Relaxed structures from a DFT study of Mg on Hf's site next to Si on Hf's site in HfO2 (Pca21)

They can include metastable forms and reference structures, such as a clean host or a free molecule. Learned potentials proposed many of the starting structures, and made any amorphous part.

A periodic cell (Hf46MgO96Si, charge -3, net moment 1 μB), relaxed in r2SCAN:
144
Lattice="-5.2462 -10.0603 5.0588 -5.2462 5.0301 -10.1176 5.2462 -5.0301 -10.1176" pbc="T T T"
Hf -0.171 -1.135 -17.753
O -1.39 -4.832 -16.43
O -1.403 0.178 -16.446
O -0.686 -2.162 -15.871
Hf -2.461 -6.233 -15.18
Hf 0.175 -3.851 -15.165
Hf -2.448 -1.188 -15.172
Mg -4.99 -8.87 -15.055
O -3.821 -5.218 -13.907
O -1.203 -4.827 -13.892
O -3.835 -0.191 -13.91
O -1.215 0.211 -13.917
O -1.93 -2.166 -13.358
O -4.529 -7.868 -13.253
O -1.911 -7.194 -13.349
O 0.701 -2.873 -13.317
O -4.528 -2.849 -13.325
Hf -2.832 -8.886 -12.674
Hf -5.404 -6.181 -12.655
Hf 2.477 -3.884 -12.661
Hf -0.164 -1.147 -12.654
Hf -0.177 -6.197 -12.633
Hf -2.796 -3.856 -12.645
Hf -2.808 1.174 -12.637
O 3.761 -4.945 -11.463
O -4.033 -10.261 -11.384
O -1.411 -9.852 -11.402
O -4.046 -5.231 -11.374
O 1.169 -5.184 -11.372
O -1.438 -4.845 -11.358
O -4.066 -0.202 -11.379
O -1.477 0.153 -11.39
O -5.973 -7.204 -10.854
O -3.302 -7.911 -10.803
O -0.695 -7.188 -10.804
O -3.319 -2.879 -10.812
O -5.941 -2.166 -10.808
O -0.67 -2.163 -10.816
O -3.322 2.132 -10.794
O 2.022 -2.946 -10.697
Hf -2.45 -11.221 -10.135
Hf -5.065 -8.876 -10.124
Hf 0.166 -8.899 -10.118
Hf -2.46 -6.227 -10.088
Hf 2.807 -6.18 -10.119
Hf -5.094 -3.868 -10.108
Hf 0.144 -3.856 -10.081
Hf -2.475 -1.174 -10.119
Hf -5.092 1.162 -10.11
O -3.837 -10.267 -8.88
O -1.221 -9.909 -8.903
O 3.996 -4.845 -8.873
O -1.281 0.213 -8.873
O 1.383 -5.265 -8.841
O -3.829 -5.206 -8.849
O -6.455 -4.856 -8.846
O -1.215 -4.847 -8.835
O -3.861 -0.216 -8.848
O -6.472 0.185 -8.843
O -4.536 -7.855 -8.352
O -1.935 -12.228 -8.286
O 0.696 -7.906 -8.292
O -7.181 -7.197 -8.287
O -1.926 -7.199 -8.262
O 3.33 -7.216 -8.296
O -4.548 -2.867 -8.288
O 0.692 -2.904 -8.258
O -7.164 -2.175 -8.29
O -1.913 -2.172 -8.311
O -4.56 2.15 -8.284
Hf 2.454 -8.899 -7.579
Hf -5.417 -6.213 -7.576
Hf -0.179 -6.23 -7.562
Hf -2.789 -3.853 -7.583
Hf 2.451 -3.925 -7.6
Hf -5.422 -1.173 -7.582
Hf -0.147 -1.144 -7.632
Hf -2.802 1.177 -7.597
Hf -0.21 -11.208 -7.542
Hf -2.792 -8.938 -7.525
Hf -8.094 -3.848 -7.529
O -4.176 -10.091 -6.439
O -1.218 -9.662 -6.444
O 1.264 -10.295 -6.309
O -9.223 -5.293 -6.343
O -4.023 -5.22 -6.321
O 1.23 -5.226 -6.322
O -6.629 -4.813 -6.321
O -1.403 -4.815 -6.314
O -4.02 -0.194 -6.32
O -1.385 0.199 -6.35
O -3.308 -7.868 -5.754
O 1.926 -7.899 -5.773
O -5.962 -7.201 -5.784
O -8.552 -2.86 -5.772
O -3.316 -2.858 -5.773
O 1.941 -2.875 -5.774
O -5.921 -2.152 -5.756
O -0.684 -2.155 -5.765
O -0.753 -12.243 -5.731
O -0.656 -7.124 -5.693
O -3.31 2.148 -5.748
Hf 0.14 -8.921 -5.064
Hf -7.729 -6.178 -5.076
Hf -5.075 -3.859 -5.06
Hf 0.178 -3.841 -5.055
Hf -2.427 -1.169 -5.071
Si -2.193 -11.863 -4.982
Hf -5.072 -8.913 -5.049
Hf -2.444 -6.198 -5.039
O -3.963 -10.227 -3.763
O -9.084 -5.255 -3.774
O -3.832 -5.193 -3.792
O -6.465 -4.836 -3.812
O -1.208 -4.821 -3.781
O -3.828 -0.206 -3.79
O -1.216 0.213 -3.823
O -1.164 -9.816 -3.736
O -1.93 -12.275 -3.359
O -4.528 -7.845 -3.256
O -1.92 -2.172 -3.268
O -7.179 -7.19 -3.223
O -1.935 -7.189 -3.224
O -4.553 -2.858 -3.23
O 0.695 -2.856 -3.233
Hf -2.796 -8.96 -2.608
Hf -5.424 -6.196 -2.54
Hf -0.187 -6.216 -2.533
Hf -2.788 -3.838 -2.522
Hf -0.161 -1.131 -2.498
O -4.012 -10.275 -1.256
O -4.04 -5.226 -1.262
O -1.433 -4.85 -1.251
O -1.427 -9.873 -1.247
O -3.317 -7.904 -0.732
O -5.945 -7.191 -0.723
O -3.333 -2.853 -0.718
O -0.704 -2.197 -0.711
Hf -2.461 -11.229 0.013
Hf -5.052 -8.874 -0.015
Hf -2.471 -6.228 0.007
O -3.853 -10.235 1.257
O -3.842 -5.218 1.269
O -4.55 -7.867 1.8
